Relaxed structures from a DFT study of these cases:
- tetrakis(dimethylamido)zirconium adsorbed on a full inhibitor layer of acetic acid (bound by AcOH + OH* → C2H3O2* + H2O; 4.5 per nm²) on hydroxylated monoclinic ZrO2(-111), with 4.5 bridging OH per nm²
- the reaction [C2H3O2]* + Zr(NMe2)4 → NMe2* + [C2H3O2]Zr(NMe2)3* (Zr(NMe2)4 = tetrakis(dimethylamido)zirconium) at a full inhibitor layer of acetic acid (bound by AcOH + OH* → C2H3O2* + H2O; 4.5 per nm²) on hydroxylated monoclinic ZrO2(-111), with 4.5 bridging OH per nm²
- the reaction Zr(NMe2)4 → Zr(NMe2)3* + NMe2* (Zr(NMe2)4 = tetrakis(dimethylamido)zirconium) at a full inhibitor layer of acetic acid (bound by AcOH + OH* → C2H3O2* + H2O; 4.5 per nm²) on hydroxylated monoclinic ZrO2(-111), with 4.5 bridging OH per nm²
- tetrakis(dimethylamido)zirconium adsorbed on a full inhibitor layer of acetic acid (bound by AcOH + OH* → C2H3O2* + H2O; 4.5 per nm²), less one molecule per cell, on hydroxylated monoclinic ZrO2(-111), with 4.5 bridging OH per nm²
- the reaction O-H* + Zr(NMe2)4 → O-Zr(NMe2)3* + HNMe2 (Zr(NMe2)4 = tetrakis(dimethylamido)zirconium) at a full inhibitor layer of acetic acid (bound by AcOH + OH* → C2H3O2* + H2O; 4.5 per nm²), less one molecule per cell, on hydroxylated monoclinic ZrO2(-111), with 4.5 bridging OH per nm²
- the reaction Zr(NMe2)4 → Zr(NMe2)3* + NMe2* (Zr(NMe2)4 = tetrakis(dimethylamido)zirconium) at a full inhibitor layer of acetic acid (bound by AcOH + OH* → C2H3O2* + H2O; 4.5 per nm²), less one molecule per cell, on hydroxylated monoclinic ZrO2(-111), with 4.5 bridging OH per nm²
- the reaction [C2H3O2]* + Zr(NMe2)4 → NMe2* + [C2H3O2]Zr(NMe2)3* (Zr(NMe2)4 = tetrakis(dimethylamido)zirconium) at a full inhibitor layer of acetic acid (bound by AcOH + OH* → C2H3O2* + H2O; 4.5 per nm²), less one molecule per cell, on hydroxylated monoclinic ZrO2(-111), with 4.5 bridging OH per nm²

They can include metastable forms and reference structures, such as a clean host or a free molecule. Learned potentials proposed many of the starting structures, and made any amorphous part.

A slab (C12H24O84Zr36), relaxed in r2SCAN+rVV10 with the first 45 atoms held:
156
Lattice="11.9703 0 0 -4.9808 11.1149 0 0 0 27.5" pbc="T T F"
H 0.136 2.003 6.001
H 6.455 5.707 6.001
H 0.808 9.414 6
H 7.439 2.711 6.131
H 1.79 6.416 6.131
H -3.862 10.115 6.135
O -0.314 2.757 6.399
O 6.005 6.461 6.4
O 0.357 10.167 6.4
O 7.946 3.331 6.665
O 2.297 7.037 6.664
O -3.355 10.739 6.665
O 10.665 0.424 7.316
O 5.014 4.129 7.315
O -0.636 7.834 7.316
O 4.149 0.677 7.63
O 8.146 0.699 7.563
Zr 9.684 2.355 7.648
O -1.501 4.382 7.631
O 2.496 4.404 7.561
Zr 4.033 6.059 7.648
O -3.155 8.109 7.562
O 4.819 8.087 7.63
Zr -1.617 9.764 7.647
Zr 3.741 2.632 8.046
Zr -1.91 6.337 8.046
Zr 4.411 10.042 8.046
Zr 6.226 0.108 8.101
Zr 0.575 3.813 8.1
Zr 6.894 7.518 8.101
O 1.751 2.014 8.175
O 8.07 5.719 8.178
O 2.42 9.424 8.178
Zr 0.501 0.4 8.405
Zr 6.821 4.106 8.405
Zr 1.17 7.811 8.405
O 5.89 2.14 8.743
O 0.24 5.845 8.743
O 6.559 9.55 8.743
O -0.659 2.231 9.026
O 5.661 5.936 9.027
O 0.01 9.641 9.027
O 8.57 3.07 9.241
O 2.919 6.775 9.241
O -2.731 10.48 9.241
O 3.801 3.005 9.987
O -1.843 6.726 9.979
O 4.461 10.431 9.983
O 6.682 0.189 10.324
O 1.03 3.896 10.316
O 7.339 7.599 10.309
O 0.243 0.321 10.542
O 6.565 4.018 10.541
O 0.916 7.726 10.545
Zr 5.554 2.031 10.852
Zr -0.09 5.744 10.859
Zr 6.208 9.456 10.876
O -1.403 4.174 11.034
O 4.249 0.465 11.062
O 4.912 7.868 11.053
Zr -0.272 2.334 11.164
Zr 8.627 3.547 11.241
Zr 6.046 6.044 11.15
Zr 0.407 9.748 11.165
Zr 2.965 7.238 11.268
Zr -2.688 10.945 11.263
O 9.748 1.74 11.422
O 4.092 5.434 11.4
O -1.544 9.147 11.419
Zr 8.449 0.149 11.598
Zr 2.778 3.881 11.575
Zr -2.874 7.59 11.552
O 8.127 5.576 11.844
O 1.815 1.861 11.862
O 2.474 9.259 11.887
O 7.308 2 12.104
O 1.642 5.696 12.117
O -3.995 9.4 12.077
O 4.558 2.931 12.447
O -1.114 6.63 12.439
O 5.174 10.313 12.442
O -0.181 2.85 13.18
O 6.115 6.463 13.182
O 0.487 10.22 13.195
O 8.959 3.674 13.441
O 3.307 7.315 13.461
O -2.344 11.033 13.468
O -3.179 7.491 13.638
O 8.079 0.051 13.707
O 2.461 3.766 13.656
Zr 7.852 5.471 13.949
O 0.209 0.208 14.035
Zr 1.529 1.741 13.955
Zr 2.232 9.13 14.004
O 0.887 7.599 14.242
Zr 7.712 2.064 14.288
O 6.574 3.9 14.311
Zr 4.558 3.313 14.396
Zr 2.054 5.725 14.419
Zr -1.112 7.06 14.382
Zr -3.63 9.441 14.383
Zr 5.238 10.758 14.464
O 6.413 8.867 14.578
O 5.776 1.492 14.709
Zr -1.31 3.651 14.716
O 0.065 5.245 14.715
Zr 5.013 7.32 14.731
Zr -0.636 11.022 14.703
O 9.766 1.649 14.776
O 4.149 5.29 14.886
O -1.527 9.069 14.956
O 3.287 1.756 15.096
O -2.378 5.497 15.082
O 3.976 9.164 15.077
O 0.597 2.711 15.742
O 6.91 6.38 15.732
O 1.215 9.982 15.768
O 2.475 6.97 16.237
O -3.722 10.545 16.314
O 7.96 2.622 16.427
O 2.006 4.343 16.363
O 8.341 7.977 16.37
C 1.372 3.311 16.607
C 7.674 6.973 16.615
O 6.028 10.813 16.57
O 10.035 3.36 16.829
O 4.579 7.163 16.922
C 0.799 10.371 16.915
C -4.772 10.673 17.016
O -0.297 10.97 16.977
C 3.359 6.946 17.146
C 8.961 2.803 17.181
H 2.083 1.739 17.79
H 8.124 5.323 17.843
H 2.679 9.992 17.841
C 1.486 2.644 17.937
C 7.704 6.324 17.962
C 1.629 10.079 18.12
H 0.496 2.345 18.28
H 6.679 6.212 18.318
H 1.302 9.12 18.527
C -4.611 10.569 18.509
H 9.202 1.248 18.566
C 8.868 2.29 18.59
H 1.861 6.61 18.647
C 2.943 6.637 18.554
H 1.976 3.29 18.661
H 8.306 6.898 18.661
H 3.344 5.653 18.805
H 7.124 9.533 18.769
H -3.587 10.771 18.811
H 7.84 2.312 18.945
H 1.478 10.843 18.879
H 11.635 0.098 19.031
H 3.381 7.358 19.246
H 9.526 2.847 19.255

A slab (C20H48N4O84Zr37), relaxed in r2SCAN+rVV10 with the first 45 atoms held:
193
Lattice="11.9703 0 0 -4.9808 11.1149 0 0 0 32.5" pbc="T T F"
H 0.136 2.003 6.001
H 6.455 5.707 6.001
H 0.808 9.414 6
H 7.439 2.711 6.131
H 1.79 6.416 6.131
H -3.862 10.115 6.135
O -0.314 2.757 6.399
O 6.005 6.461 6.4
O 0.357 10.167 6.4
O 7.946 3.331 6.665
O 2.297 7.037 6.664
O -3.355 10.739 6.665
O 10.665 0.424 7.316
O 5.014 4.129 7.315
O -0.636 7.834 7.316
O 4.149 0.677 7.63
O 8.146 0.699 7.563
Zr 9.684 2.355 7.648
O -1.501 4.382 7.631
O 2.496 4.404 7.561
Zr 4.033 6.059 7.648
O -3.155 8.109 7.562
O 4.819 8.087 7.63
Zr -1.617 9.764 7.648
Zr 3.741 2.632 8.046
Zr -1.91 6.337 8.046
Zr 4.411 10.042 8.046
Zr 6.226 0.108 8.101
Zr 0.575 3.813 8.1
Zr 6.894 7.518 8.101
O 1.751 2.014 8.175
O 8.07 5.719 8.178
O 2.42 9.424 8.178
Zr 0.501 0.4 8.405
Zr 6.821 4.106 8.405
Zr 1.17 7.811 8.405
O 5.89 2.14 8.743
O 0.24 5.845 8.743
O 6.559 9.55 8.743
O -0.659 2.231 9.026
O 5.661 5.936 9.027
O 0.01 9.641 9.027
O 8.57 3.07 9.241
O 2.919 6.775 9.241
O -2.731 10.48 9.241
O 3.804 2.993 9.98
O -1.869 6.729 9.997
O 4.46 10.412 9.983
O 6.671 0.181 10.318
O 1.028 3.885 10.322
O 7.352 7.592 10.323
O 0.238 0.306 10.544
O 6.583 4.04 10.544
O 0.912 7.73 10.543
Zr 5.547 2.025 10.845
Zr -0.129 5.766 10.892
Zr 6.239 9.437 10.876
O -1.398 4.154 11.044
O 4.253 0.461 11.117
Zr -0.266 2.322 11.146
Zr 6.066 6.064 11.142
O 4.909 7.878 11.063
Zr 8.633 3.552 11.233
Zr 2.962 7.245 11.247
Zr 0.39 9.75 11.175
Zr -2.701 10.902 11.281
O 9.74 1.734 11.394
O 4.101 5.45 11.392
O -1.55 9.134 11.367
Zr 2.785 3.89 11.539
Zr 8.456 0.146 11.569
Zr -2.819 7.589 11.67
O 1.818 1.82 11.867
O 8.149 5.598 11.9
O 2.434 9.272 11.887
O 7.3 1.992 12.063
O 1.656 5.709 12.105
O -4.009 9.38 12.1
O 4.573 2.97 12.421
O 5.199 10.329 12.449
O -1.121 6.585 12.471
O -0.204 2.728 13.183
O 6.185 6.547 13.173
O 0.333 10.06 13.271
O 8.92 3.629 13.405
O 3.269 7.33 13.435
O -2.366 10.932 13.507
O 2.452 3.741 13.586
O 8.024 0.027 13.667
Zr 1.533 1.725 13.947
O -2.962 7.676 13.879
Zr 7.837 5.446 13.966
Zr 2.159 9.124 13.981
Zr 7.665 2.044 14.221
O 0.224 0.214 14.335
O 6.565 3.925 14.312
Zr 2.099 5.7 14.347
Zr 4.523 3.325 14.369
O 0.89 7.543 14.372
Zr 5.161 10.716 14.462
O 5.725 1.522 14.589
O 0.118 5.067 14.621
Zr -1.027 6.827 14.639
Zr -3.666 9.531 14.648
O 9.704 1.618 14.695
Zr -1.361 3.515 14.697
O 4.19 5.328 14.735
Zr 4.993 7.343 14.673
O 6.373 8.906 14.675
Zr -0.664 11.082 14.814
O 3.281 1.753 15.038
O 9.568 5.326 15.075
O 3.905 9.146 15.057
O 6.938 6.421 15.705
O 1.236 10.11 15.709
O 0.592 2.716 15.803
O -2.005 9.879 15.92
O 2.358 4.042 16.185
O 2.524 6.714 16.283
O 7.771 2.452 16.387
C 1.239 3.607 16.506
O 5.475 10.991 16.637
N -0.885 7.048 16.749
O 8.116 8.014 16.696
H 0.908 8.1 16.683
O 9.829 3.237 16.779
C 7.481 6.941 16.756
O 4.629 7.122 16.823
O -4.326 10.614 16.892
C 1.182 10.725 16.852
O 5.174 0.327 17.06
H 2.534 1.315 17.095
C 3.455 6.777 17.131
C 8.709 2.802 17.16
C 11.525 0.017 17.276
H 0.347 5.24 17.351
H -2.209 5.553 17.351
C 0.078 7.932 17.351
H 3.247 10.76 17.36
H -0.331 8.917 17.619
C 0.586 4.225 17.689
C -1.658 6.387 17.772
C 2.288 10.507 17.821
H 7.697 5.165 17.855
H -0.327 3.738 18.003
C 7.266 6.154 18.008
H 6.099 8.669 18.013
C 2.77 1.569 18.124
H 3.758 2.052 18.12
H 6.19 6.024 18.116
H 2.331 9.443 18.066
H -0.754 1.863 18.202
Zr -2.741 9.668 18.238
H -2.361 7.049 18.283
H 0.462 7.51 18.289
C 11.48 0.854 18.517
H 2.042 2.309 18.478
H 1.301 4.308 18.503
C 8.458 2.703 18.64
H -1.017 6.005 18.579
C 3.2 6.416 18.563
H 3.484 5.365 18.682
H 2.123 11.088 18.725
H 2.15 6.514 18.819
H 7.395 2.801 18.852
H 7.693 6.63 18.884
N 2.753 0.408 18.979
H 8.779 1.715 18.974
H 0.454 0.843 19.052
C 6.22 8.821 19.082
H 10.681 0.494 19.163
H 9.04 3.447 19.182
H 3.822 7.017 19.223
H 5.476 9.574 19.391
N 7.564 9.21 19.451
H -0.007 10.298 19.527
H 5.924 7.892 19.592
N -1.544 8.894 19.805
H 0.557 8.688 20.02
C -0.245 9.434 20.148
C 2.985 0.838 20.339
H 3.942 1.377 20.421
H -2.822 7.376 20.502
H -1.094 6.999 20.631
H 2.201 1.538 20.673
C -1.841 7.806 20.708
C 7.545 9.521 20.868
H -1.974 11.113 21.028
H 6.887 10.38 21.08
H -3.433 9.758 21.238
H -0.203 9.751 21.202
H 7.155 8.675 21.456
H -1.833 8.136 21.761

A slab (C12H24O84Zr36), relaxed in r2SCAN+rVV10 with the first 45 atoms held:
156
Lattice="11.9703 0 0 -4.9808 11.1149 0 0 0 27.5" pbc="T T F"
H 0.136 2.003 6.001
H 6.455 5.707 6.001
H 0.808 9.414 6
H 7.439 2.711 6.131
H 1.79 6.416 6.131
H -3.862 10.115 6.135
O -0.314 2.757 6.399
O 6.005 6.461 6.4
O 0.357 10.167 6.4
O 7.946 3.331 6.665
O 2.297 7.037 6.664
O -3.355 10.739 6.665
O 10.665 0.424 7.316
O 5.014 4.129 7.315
O -0.636 7.834 7.316
O 4.149 0.677 7.63
O 8.146 0.699 7.563
Zr 9.684 2.355 7.648
O -1.501 4.382 7.631
O 2.496 4.404 7.561
Zr 4.033 6.059 7.648
O -3.155 8.109 7.562
O 4.819 8.087 7.63
Zr -1.617 9.764 7.647
Zr 3.741 2.632 8.046
Zr -1.91 6.337 8.046
Zr 4.411 10.042 8.046
Zr 6.226 0.108 8.101
Zr 0.575 3.813 8.1
Zr 6.894 7.518 8.101
O 1.751 2.014 8.175
O 8.07 5.719 8.178
O 2.42 9.424 8.178
Zr 0.501 0.4 8.405
Zr 6.821 4.106 8.405
Zr 1.17 7.811 8.405
O 5.89 2.14 8.743
O 0.24 5.845 8.743
O 6.559 9.55 8.743
O -0.659 2.231 9.026
O 5.661 5.936 9.027
O 0.01 9.641 9.027
O 8.57 3.07 9.241
O 2.919 6.775 9.241
O -2.731 10.48 9.241
O 3.801 3.005 9.987
O -1.843 6.726 9.979
O 4.461 10.431 9.983
O 6.682 0.189 10.324
O 1.03 3.896 10.316
O 7.339 7.599 10.309
O 0.243 0.321 10.542
O 6.565 4.018 10.541
O 0.916 7.726 10.545
Zr 5.554 2.031 10.852
Zr -0.09 5.744 10.859
Zr 6.208 9.456 10.876
O -1.403 4.174 11.034
O 4.249 0.465 11.062
O 4.912 7.868 11.052
Zr -0.272 2.334 11.164
Zr 8.627 3.547 11.241
Zr 6.047 6.044 11.15
Zr 0.407 9.748 11.165
Zr 2.965 7.238 11.268
Zr -2.688 10.945 11.263
O 9.748 1.74 11.423
O 4.092 5.434 11.4
O -1.544 9.147 11.419
Zr 8.449 0.149 11.598
Zr 2.778 3.88 11.575
Zr -2.874 7.59 11.552
O 8.127 5.576 11.844
O 1.815 1.861 11.862
O 2.473 9.259 11.887
O 7.308 2 12.104
O 1.642 5.696 12.117
O -3.996 9.4 12.077
O 4.557 2.93 12.447
O -1.114 6.63 12.439
O 5.175 10.313 12.442
O -0.181 2.849 13.18
O 6.115 6.464 13.181
O 0.488 10.22 13.195
O 8.959 3.674 13.441
O 3.307 7.315 13.461
O -2.344 11.032 13.468
O -3.179 7.491 13.638
O 8.08 0.051 13.707
O 2.461 3.766 13.656
Zr 7.852 5.471 13.949
O 0.209 0.208 14.036
Zr 1.529 1.741 13.955
Zr 2.232 9.13 14.004
O 0.887 7.599 14.242
Zr 7.713 2.064 14.288
O 6.574 3.9 14.309
Zr 4.558 3.314 14.396
Zr 2.054 5.724 14.418
Zr -1.112 7.06 14.382
Zr -3.629 9.44 14.383
Zr 5.238 10.758 14.465
O 6.414 8.867 14.579
O 5.777 1.492 14.71
Zr -1.31 3.651 14.716
O 0.065 5.244 14.715
Zr 5.013 7.32 14.73
Zr -0.636 11.022 14.703
O 9.765 1.649 14.777
O 4.149 5.29 14.886
O -1.527 9.069 14.956
O 3.287 1.756 15.096
O -2.378 5.497 15.081
O 3.976 9.164 15.077
O 0.598 2.711 15.742
O 6.908 6.379 15.732
O 1.215 9.982 15.768
O 2.474 6.969 16.237
O -3.722 10.542 16.315
O 7.962 2.632 16.425
O 2.006 4.342 16.364
O 8.341 7.972 16.371
C 1.37 3.312 16.608
C 7.669 6.972 16.617
O 6.028 10.812 16.57
O 10.04 3.361 16.83
O 4.578 7.164 16.922
C 0.8 10.372 16.915
C -4.772 10.672 17.017
O -0.296 10.97 16.978
C 3.359 6.946 17.146
C 8.962 2.811 17.181
H 2.08 1.743 17.796
H 2.681 9.99 17.839
C 1.48 2.647 17.939
H 8.021 5.303 17.86
C 7.679 6.334 17.97
C 1.632 10.082 18.119
H 0.489 2.345 18.277
H 6.653 6.301 18.34
H 1.301 9.127 18.533
C -4.611 10.568 18.509
H 9.2 1.262 18.574
C 8.864 2.304 18.592
H 1.86 6.607 18.646
C 2.943 6.639 18.555
H 1.965 3.295 18.664
H 8.327 6.875 18.654
H 3.349 5.658 18.809
H 7.125 9.531 18.77
H -3.587 10.77 18.812
H 7.834 2.325 18.942
H 1.485 10.851 18.875
H 11.634 0.096 19.031
H 3.376 7.364 19.244
H 9.518 2.864 19.257

A slab (C20H48N4O84Zr37), relaxed in r2SCAN+rVV10 with the first 45 atoms held:
193
Lattice="11.9703 0 0 -4.9808 11.1149 0 0 0 32.5" pbc="T T F"
H 0.136 2.003 6.001
H 6.455 5.707 6.001
H 0.808 9.414 6
H 7.439 2.711 6.131
H 1.79 6.416 6.131
H -3.862 10.115 6.135
O -0.314 2.757 6.399
O 6.005 6.461 6.4
O 0.357 10.167 6.4
O 7.946 3.331 6.665
O 2.297 7.037 6.664
O -3.355 10.739 6.665
O 10.665 0.424 7.316
O 5.014 4.129 7.315
O -0.636 7.834 7.316
O 4.149 0.677 7.63
O 8.146 0.699 7.563
Zr 9.684 2.355 7.648
O -1.501 4.382 7.631
O 2.496 4.404 7.561
Zr 4.033 6.059 7.648
O -3.155 8.109 7.562
O 4.819 8.087 7.63
Zr -1.617 9.764 7.648
Zr 3.741 2.632 8.046
Zr -1.91 6.337 8.046
Zr 4.411 10.042 8.046
Zr 6.226 0.108 8.101
Zr 0.575 3.813 8.1
Zr 6.894 7.518 8.101
O 1.751 2.014 8.175
O 8.07 5.719 8.178
O 2.42 9.424 8.178
Zr 0.501 0.4 8.405
Zr 6.821 4.106 8.405
Zr 1.17 7.811 8.405
O 5.89 2.14 8.743
O 0.24 5.845 8.743
O 6.559 9.55 8.743
O -0.659 2.231 9.026
O 5.661 5.936 9.027
O 0.01 9.641 9.027
O 8.57 3.07 9.241
O 2.919 6.775 9.241
O -2.731 10.48 9.241
O 3.797 3.001 9.985
O -1.855 6.726 9.999
O 4.462 10.404 9.982
O 6.682 0.181 10.317
O 1.022 3.903 10.323
O 7.349 7.598 10.327
O 0.246 0.311 10.542
O 6.57 4.024 10.539
O 0.911 7.723 10.545
Zr 5.551 2.032 10.847
Zr -0.127 5.768 10.918
Zr 6.227 9.44 10.87
O -1.409 4.17 11.046
O 4.256 0.468 11.076
Zr -0.27 2.335 11.144
O 4.916 7.869 11.087
Zr 8.625 3.542 11.235
Zr 6.057 6.051 11.151
Zr 0.409 9.739 11.157
Zr 2.961 7.228 11.263
Zr -2.68 10.938 11.25
O 9.742 1.734 11.392
O 4.088 5.438 11.38
O -1.546 9.148 11.402
Zr 8.455 0.14 11.581
Zr 2.773 3.893 11.565
Zr -2.825 7.567 11.629
O 1.817 1.858 11.844
O 8.129 5.574 11.867
O 2.467 9.245 11.885
O 7.305 1.989 12.083
O 1.638 5.702 12.128
O -3.984 9.393 12.105
O 4.575 2.974 12.435
O 5.209 10.34 12.424
O -1.123 6.635 12.522
O -0.185 2.812 13.161
O 6.107 6.411 13.195
O 0.441 10.143 13.196
O 8.925 3.642 13.421
O -2.349 11.045 13.446
O 3.259 7.285 13.469
O 2.455 3.757 13.644
O 8.057 0.01 13.678
O -3.175 7.491 13.76
Zr 1.535 1.756 13.932
Zr 7.848 5.442 13.961
Zr 2.191 9.096 13.999
O 0.243 0.207 14.201
Zr 7.711 2.017 14.256
Zr 4.558 3.304 14.387
Zr 2.027 5.707 14.433
O 0.845 7.591 14.4
Zr -3.66 9.489 14.356
Zr 5.204 10.713 14.439
O 6.608 3.86 14.457
O 6.392 8.832 14.511
O 5.746 1.471 14.566
O 9.775 1.611 14.661
Zr -1.33 3.599 14.687
O 0.051 5.193 14.674
Zr -1.17 7.055 14.668
Zr 4.99 7.299 14.718
Zr -0.637 11.032 14.685
O 4.151 5.269 14.881
O 3.274 1.755 15.098
O -2.417 5.395 15.103
O 3.945 9.133 15.054
O -1.637 9.155 15.085
O 0.577 2.691 15.735
O 6.878 6.367 15.723
O 1.25 10.065 15.729
O 2.546 6.888 16.286
O 2.039 4.275 16.353
O 7.92 2.082 16.485
O -4.022 9.968 16.516
O 5.829 10.718 16.542
C 1.366 3.269 16.6
O 9.862 3.167 16.724
H -0.313 5.035 16.778
C 0.998 10.657 16.839
O 4.912 0.187 16.921
C 7.287 6.178 16.933
O 4.648 7.189 16.914
H 6.934 4.089 16.955
N -1.127 6.973 17.133
H 0.822 7.855 17.145
C 6.88 10.316 17.11
C 8.93 2.445 17.162
C 3.442 6.932 17.178
H -0.558 8.958 17.253
O 8.037 7.005 17.475
C 6.811 4.944 17.619
C -0.709 5.638 17.591
C -0.176 7.992 17.568
H 2.971 10.424 17.589
H 1.854 1.614 17.8
H 5.736 5.064 17.781
C 1.422 2.609 17.938
H -1.56 5.061 17.984
C 1.952 10.499 17.97
H -1.896 10.292 18.087
H 0.403 2.481 18.308
H 0.058 5.684 18.368
H 1.712 9.562 18.481
H 9.305 0.947 18.602
C 9.024 2.002 18.594
H 2.023 3.179 18.642
H 7.313 4.8 18.574
C 3.078 6.653 18.605
C 6.823 10.271 18.611
H 6.825 0.203 18.674
H -0.046 8.019 18.671
H 3.286 5.594 18.789
H 2.019 6.82 18.785
H 5.854 9.87 18.91
H 11.866 0.178 18.993
H 6.297 7.312 19.026
H -4.339 9.685 19.041
H 8.061 2.103 19.094
H 9.787 2.571 19.12
Zr -2.453 7.319 19.09
C -1.864 10.412 19.169
H 3.694 7.24 19.284
H 2.466 0.149 19.416
H -0.841 10.701 19.452
N -2.311 9.221 19.853
C 6.478 6.942 20.032
H -1.973 4.524 20.198
H 5.879 6.026 20.171
H -0.199 4.532 20.308
N 7.884 6.714 20.301
N -1.138 6.434 20.435
C -1.121 5.012 20.68
H 6.067 7.686 20.737
H 0.87 6.73 21.043
H -0.153 8.18 21.052
C -0.148 7.106 21.246
C -2.631 9.517 21.234
H -3.478 10.22 21.307
C 7.985 6.257 21.675
H -1.778 9.991 21.744
H -1.19 4.784 21.754
H 7.476 5.288 21.818
H -2.891 8.613 21.783
H 9.021 6.153 21.986
H -0.33 6.954 22.322
H 7.495 6.963 22.366

A slab (C18H46N4O83Zr37), relaxed in r2SCAN+rVV10 with the first 45 atoms held:
188
Lattice="11.9703 0 0 -4.9808 11.1149 0 0 0 30" pbc="T T F"
H 0.136 2.003 6.001
H 6.455 5.707 6.001
H 0.808 9.414 6
H 7.439 2.711 6.131
H 1.79 6.416 6.131
H -3.862 10.115 6.135
O -0.314 2.757 6.399
O 6.005 6.461 6.4
O 0.357 10.167 6.4
O 7.946 3.331 6.665
O 2.297 7.037 6.664
O -3.355 10.739 6.665
O 10.665 0.424 7.316
O 5.014 4.129 7.315
O -0.636 7.834 7.316
O 4.149 0.677 7.63
O 8.146 0.699 7.563
Zr 9.684 2.355 7.648
O -1.501 4.382 7.631
O 2.496 4.404 7.561
Zr 4.033 6.059 7.648
O -3.155 8.109 7.562
O 4.819 8.087 7.63
Zr -1.617 9.764 7.648
Zr 3.741 2.632 8.046
Zr -1.91 6.337 8.046
Zr 4.411 10.042 8.046
Zr 6.226 0.108 8.101
Zr 0.575 3.813 8.1
Zr 6.894 7.518 8.101
O 1.751 2.014 8.175
O 8.07 5.719 8.178
O 2.42 9.424 8.178
Zr 0.501 0.4 8.405
Zr 6.821 4.106 8.405
Zr 1.17 7.811 8.405
O 5.89 2.14 8.743
O 0.24 5.845 8.743
O 6.559 9.55 8.743
O -0.659 2.231 9.026
O 5.661 5.936 9.027
O 0.01 9.641 9.027
O 8.57 3.07 9.241
O 2.919 6.775 9.241
O -2.731 10.48 9.241
O 3.802 2.997 9.987
O -1.848 6.719 9.981
O 4.461 10.429 9.985
O 6.685 0.183 10.328
O 1.027 3.899 10.311
O 7.341 7.6 10.309
O 0.243 0.322 10.538
O 6.565 4.016 10.544
O 0.916 7.723 10.546
Zr 5.56 2.029 10.853
Zr -0.089 5.742 10.856
Zr 6.204 9.453 10.867
O -1.408 4.178 11.042
O 4.912 7.87 11.044
O 4.257 0.46 11.063
Zr -0.278 2.335 11.157
Zr 6.049 6.044 11.161
Zr 0.407 9.739 11.172
Zr -2.678 10.949 11.244
Zr 8.617 3.56 11.259
Zr 2.97 7.239 11.276
O 9.742 1.745 11.422
O 4.091 5.431 11.394
O -1.552 9.142 11.415
Zr 8.452 0.146 11.604
Zr 2.784 3.879 11.567
Zr -2.881 7.571 11.558
O 1.813 1.863 11.849
O 8.106 5.582 11.872
O 2.477 9.254 11.894
O 7.31 1.99 12.106
O 1.641 5.693 12.118
O -3.996 9.41 12.067
O 4.561 2.928 12.447
O -1.114 6.635 12.435
O 5.195 10.324 12.445
O -0.178 2.845 13.169
O 6.076 6.475 13.185
O 0.471 10.166 13.208
O -2.331 11.047 13.442
O 8.932 3.682 13.464
O 3.306 7.308 13.462
O 2.464 3.76 13.643
O 8.07 0.013 13.712
O -3.19 7.498 13.652
Zr 1.543 1.768 13.944
Zr 7.795 5.503 14.042
Zr 2.253 9.105 14.022
O 0.236 0.227 14.112
Zr 7.71 2.037 14.286
O 0.886 7.591 14.292
Zr -3.636 9.483 14.286
Zr 4.559 3.293 14.405
O 6.571 3.855 14.352
Zr 2.062 5.721 14.393
Zr -1.115 7.046 14.375
Zr 5.24 10.725 14.47
O 6.437 8.864 14.579
O 5.763 1.452 14.688
O 9.776 1.625 14.703
Zr -1.331 3.637 14.686
O 0.061 5.227 14.677
Zr -0.64 11.006 14.703
Zr 5.049 7.267 14.816
O 4.146 5.263 14.886
O -1.606 9.052 14.992
O 3.277 1.743 15.103
O -2.369 5.506 15.1
O 4.002 9.144 15.12
O 0.608 2.726 15.742
O 6.796 6.36 15.667
O 1.19 9.968 15.778
O 2.647 7.023 16.158
O 1.963 4.407 16.339
O -3.803 10.22 16.358
O 7.978 2.392 16.45
C 1.232 3.45 16.623
H 7.17 6.582 16.605
O 6.011 10.826 16.586
O 10.033 3.216 16.774
C 0.781 10.405 16.912
C 7.173 10.641 17.031
O -0.329 10.982 16.96
H 5.754 4.133 17.076
C 9.012 2.58 17.157
H 8.929 5.172 17.249
C 3.306 6.912 17.228
O 4.574 7.045 17.225
H -2.444 7.523 17.338
H 4.185 3.377 17.43
H 2.686 10.223 17.818
C 5.168 3.638 17.86
H 5.671 2.688 18.103
C 1.034 3.061 18.051
N 7.74 6.686 18.089
H -3.532 8.675 18.074
C 1.637 10.204 18.11
H 0.03 2.666 18.181
H 7.585 4.568 18.215
C 8.347 5.358 18.152
C -3.161 7.663 18.162
H 1.756 2.275 18.285
H 1.495 6.721 18.33
H 9.402 0.97 18.442
C 9.026 1.994 18.538
C 2.565 6.605 18.487
H 1.423 9.215 18.521
C -4.555 10.888 18.498
H 1.211 3.907 18.71
H 2.785 5.564 18.73
H 4.93 9.235 18.653
H -3.506 11.111 18.682
H -0.222 0.561 18.874
H 1.419 10.95 18.871
H 8.021 1.955 18.953
N 5.022 4.502 19.013
H 9 5.251 19.029
H 7.167 9.976 19.047
H -2.596 7.572 19.102
H 9.691 2.55 19.195
Zr 5.966 6.336 19.216
H 2.932 7.206 19.318
C 4.657 9.155 19.71
H 3.228 3.646 19.756
H 3.57 9.324 19.785
C 4.257 3.879 20.067
H 5.133 9.992 20.248
N 5.029 7.876 20.269
H 4.707 2.927 20.392
H 6.852 3.65 20.684
H 4.204 4.532 20.943
N 6.989 5.727 20.919
H 8.402 4.208 21.336
C 7.314 4.385 21.344
H 7.467 7.713 21.417
C 4.567 7.774 21.637
H 8.787 6.555 21.68
C 7.695 6.693 21.736
H 3.468 7.847 21.703
H 4.875 6.824 22.076
H 4.973 8.584 22.264
H 6.973 4.185 22.373
H 7.42 6.608 22.801
